Relaxed crystal structures

BaRuO3 (P63/mmc), no spin, relaxed in r2SCAN:
{"group": "P6_3/mmc", "cell": {"a": 5.732, "c": 9.466}, "sites": [["Ba", "2a", 0, 0, 0], ["Ba", "2c", "1/3", "2/3", 0.25], ["Ru", "4f", "1/3", "2/3", 0.618], ["O", "6g", 0.5, 0, 0], ["O", "6h", 0.8229, 0.6458, 0.25]]}
